Relaxed structures: In0.25Ga0.75As/In0.3125Al0.4375Ga0.25As on In0.25Ga0.75As(001)

Each layer is strained to the substrate's lattice, and an alloy is one quasirandom cell.

Bulk In0.3125Al0.4375Ga0.25As, strained in its (001) plane (7 Al, 16 As, 4 Ga and 5 In atoms), relaxed in r2SCAN+rVV10:
32
Lattice="8.1459 0 0 0 8.1459 0 0 0 11.6473" pbc="T T T"
Al 4.074 4.105 0.727
Al 8.144 4.101 0.731
Ga 0.001 8.108 0.727
Al 4.075 8.112 0.724
As 6.106 4.071 2.134
As 2.038 4.177 2.071
As 2.051 8.043 2.096
As 6.093 0 2.157
In 2.056 2.05 3.568
Al 6.089 2.051 3.567
Ga 2.051 6.095 3.56
Al 6.092 6.094 3.556
As 0.008 6.107 4.895
As 8.047 2.035 5.006
As 4.06 6.014 4.984
As 4.17 2.136 5.097
In 4.064 8.115 6.545
In 0.009 4.107 6.557
Al 4.064 4.108 6.551
In 0.014 8.109 6.55
As 6.009 4.187 8.025
As 2.129 4.072 8.1
As 6.112 8.044 8.117
As 2.04 0.004 8.185
In 6.096 2.061 9.539
Ga 2.053 6.095 9.543
Al 6.096 6.093 9.531
Ga 2.052 2.052 9.553
As 4.091 6.107 10.946
As 8.132 6.089 10.924
As 0.09 2.046 11.034
As 3.981 2.038 11.059

A superlattice of the two layers (12 Al, 48 As, 23 Ga and 13 In atoms), relaxed in r2SCAN:
96
Lattice="8.1459 0 0 0 8.1459 0 0 0 34.7558" pbc="T T T"
Ga 4.132 4.087 0.646
Ga 8.086 4.091 0.645
Ga 4.146 8.132 0.662
In 8.088 8.132 0.65
As 2.034 4.073 1.933
As 2.137 0.002 2.019
As 6.108 4.085 2.155
As 6.026 8.141 2.244
In 2.05 2.06 3.58
Ga 6.093 2.056 3.615
In 2.051 6.087 3.577
Ga 6.094 6.094 3.6
As 4.156 2.047 5.119
As 8.061 2.037 5.095
As 4.172 6.097 5.091
As 8.047 6.108 5.068
Ga 4.118 4.088 6.481
Ga 8.096 4.089 6.48
Ga 4.12 8.128 6.485
Ga 8.098 8.129 6.482
As 2.047 4.158 7.796
As 2.037 8.055 7.819
As 6.109 0 7.947
As 6.094 4.073 7.923
In 2.06 2.047 9.322
Ga 6.093 2.053 9.327
Ga 2.058 6.09 9.304
Ga 6.097 6.094 9.321
As 8.14 6.021 10.674
As 4.182 2.033 10.846
As 8.044 2.128 10.761
As 4.091 6.107 10.759
Ga 4.119 4.089 12.206
Ga 8.093 4.095 12.192
Ga 4.133 8.126 12.21
In 8.098 8.125 12.207
As 2.028 4.074 13.501
As 2.138 8.144 13.588
As 6.11 4.089 13.694
As 6.021 8.134 13.778
In 2.046 2.058 15.143
Ga 6.088 2.052 15.143
In 2.048 6.087 15.147
Ga 6.089 6.096 15.141
As 8.043 2.031 16.641
As 8.032 6.11 16.624
As 4.166 2.053 16.667
As 4.18 6.089 16.651
Al 4.128 4.082 18.041
Al 8.077 4.082 18.015
Al 4.124 8.132 18.011
Ga 8.075 8.131 18.042
As 2.026 4.152 19.302
As 2.046 8.066 19.332
As 6.074 0.003 19.52
As 6.108 4.068 19.497
In 2.051 2.051 20.85
Ga 2.046 6.092 20.795
Al 6.085 2.051 20.914
Al 6.087 6.094 20.894
As 0.028 6.107 22.188
As 8.06 2.035 22.32
As 4.032 6.011 22.277
As 4.148 2.137 22.41
In 4.052 8.109 23.849
In 0.018 4.112 23.863
Al 4.052 4.112 23.856
In 0.024 8.103 23.856
As 6.006 4.192 25.325
As 2.131 4.074 25.414
As 6.111 8.042 25.415
As 2.039 0.004 25.5
In 6.095 2.063 26.843
Al 6.094 6.096 26.839
Ga 2.053 2.053 26.866
Ga 2.053 6.096 26.853
As 8.135 6.082 28.231
As 0.093 2.056 28.344
As 4.088 6.114 28.257
As 3.979 2.032 28.373
Al 0.013 4.106 29.704
Al 4.066 4.108 29.674
Ga 0.011 8.107 29.668
Al 4.066 8.109 29.7
As 6.093 4.075 31.066
As 2.058 4.186 31.058
As 2.034 8.036 31.081
As 6.115 8.144 31.093
In 2.061 2.05 32.549
Al 6.098 2.054 32.483
Al 6.101 6.093 32.484
Ga 2.056 6.095 32.575
As 8.114 6.018 33.885
As 4.208 2.03 34.037
As 8.024 2.134 33.954
As 4.12 6.115 33.968
